Relaxed structures from a DFT study of the aqueous cleavage of the Si-O bond of Si(OH)F2-OSiH3 (a cluster model of SiO2) by H2PO4⁻; 3 further explicit waters

They can include metastable forms and fragments. Learned potentials proposed many of the starting structures.

The reactants' complex (2 F, 12 H, 9 O, 1 P and 2 Si atoms, charge -1, singlet), relaxed in B3LYP-D4 in a continuum of water:
26
pbc="F F F"
O 1.363 -0.445 2.435
Si 0.203 0.616 2.746
F -1.252 -0.044 2.607
F 0.284 0.954 4.311
O 0.261 2.002 1.957
Si 0.095 2.902 0.576
O 2.257 -0.467 0.063
P 1.115 -0.75 -0.889
O 0.756 -2.31 -0.865
O -0.146 -0.025 -0.234
O 1.301 -0.369 -2.328
O -0.875 -0.333 -3.922
O -2.362 -0.148 -1.655
O 0.582 -3.106 1.698
H 1.789 -0.442 1.495
H 1.193 2.607 -0.367
H -1.226 2.662 -0.041
H 0.186 4.317 1.007
H 0.656 -2.667 0.064
H 0.813 -2.26 2.133
H -0.035 -0.329 -3.389
H -1.006 -0.075 -0.754
H -2.841 0.694 -1.612
H -1.944 -0.167 -2.555
H -0.328 -3.291 1.979
H -0.839 0.473 -4.459

The products' complex (2 F, 12 H, 9 O, 1 P and 2 Si atoms, charge -1, singlet), relaxed in B3LYP-D4 in a continuum of water:
26
pbc="F F F"
O 0.564 -0.297 -2.814
Si 0.684 0.961 -1.844
F 1.063 2.254 -2.696
F 1.908 0.792 -0.826
O 0.166 -2.475 0.261
Si 1.811 -2.639 0.324
O -0.646 1.314 -1
P -1.731 0.6 -0.017
O -0.935 -0.198 0.99
O -2.424 1.846 0.657
O -2.725 -0.135 -0.853
O -0.752 3.239 2.105
O 1.053 1.193 2.211
O -1.195 -2.087 -2.147
H -0.117 -1.029 -2.615
H 2.109 -4.059 0.626
H 2.431 -2.291 -0.979
H 2.382 -1.767 1.38
H -0.248 -1.615 0.569
H -0.737 -2.433 -1.347
H -0.019 2.578 2.218
H -1.813 2.403 1.246
H 0.379 0.613 1.774
H 1.747 1.3 1.544
H -1.889 -1.497 -1.769
H -1.068 3.428 3.002

An intermediate (2 F, 12 H, 9 O, 1 P and 2 Si atoms, charge -1, singlet), relaxed in B3LYP-D4 in a continuum of water:
26
pbc="F F F"
O 1.61 0.973 -0.252
Si 0.27 1.804 -0.845
F 1.218 3.189 -1.105
F -0.086 1.771 -2.446
O -0.74 2.63 0.169
Si -2.096 2.247 1.028
O -1.661 -1.956 -0.366
P -1.341 -0.824 -1.424
O -0.674 0.304 -0.603
O -0.253 -1.401 -2.421
O -2.571 -0.467 -2.169
O 1.143 -0.232 2.222
O 1.993 -1.67 -1.095
O 0.453 -2.572 1.085
H 2.416 1.512 -0.227
H -2.507 3.487 1.73
H -3.2 1.814 0.139
H -1.826 1.194 2.034
H 0.432 -3.329 1.689
H 0.651 -1.556 -1.988
H 1.965 -0.235 2.734
H 1.368 0.224 1.379
H 1.996 -0.738 -0.779
H 1.623 -2.169 -0.336
H -0.885 -2.224 0.219
H 0.702 -1.777 1.629

An intermediate (2 F, 12 H, 9 O, 1 P and 2 Si atoms, charge -1, singlet), relaxed in B3LYP-D4 in a continuum of water:
26
pbc="F F F"
O 1.497 -0.114 1.083
Si 0.191 0.518 1.847
F 1.096 1.56 2.775
F -0.426 -0.19 3.181
O -0.962 -0.708 0.905
Si -1.493 -2.251 1.308
O -1.61 0.755 -0.942
P -1.311 2.108 -0.288
O -0.166 2.849 -1.096
O -2.452 3.041 -0.108
O -0.645 1.764 1.126
O 0.05 -0.559 -2.661
O 2.181 1.632 -1.02
O 1.284 -2.046 -0.741
H 1.373 -0.871 0.442
H -2.636 -2.159 2.242
H -1.914 -2.896 0.046
H -0.369 -2.972 1.937
H 0.728 2.383 -1.113
H -1.32 -0.217 0.028
H -0.573 -0.029 -2.106
H 2.871 2.267 -0.774
H -0.516 -1.06 -3.267
H 2.101 1.027 -0.248
H 0.849 -1.563 -1.491
H 2.17 -2.269 -1.064
